Relaxed crystal structures

KCuH2 (I-42d), relaxed in HSE06:
{"group": "I-42d", "cell": {"a": 5.392, "c": 7.562}, "sites": [["K", "4a", 0, 0, 0], ["Cu", "4b", 0, 0, 0.5], ["H", "8d", 0.4336, 0.25, 0.125]]}

CuP3 (I-42d), relaxed in HSE06:
{"group": "I-42d", "cell": {"a": 5.24, "c": 10.017}, "sites": [["P", "4a", 0, 0, 0], ["Cu", "4b", 0, 0, 0.5], ["P", "8d", 0.2399, 0.25, 0.125]]}

CuBTe2 (I-42d), relaxed in HSE06:
{"group": "I-42d", "cell": {"a": 5.706, "c": 10.644}, "sites": [["B", "4a", 0, 0, 0], ["Cu", "4b", 0, 0, 0.5], ["Te", "8d", 0.2101, 0.25, 0.125]]}
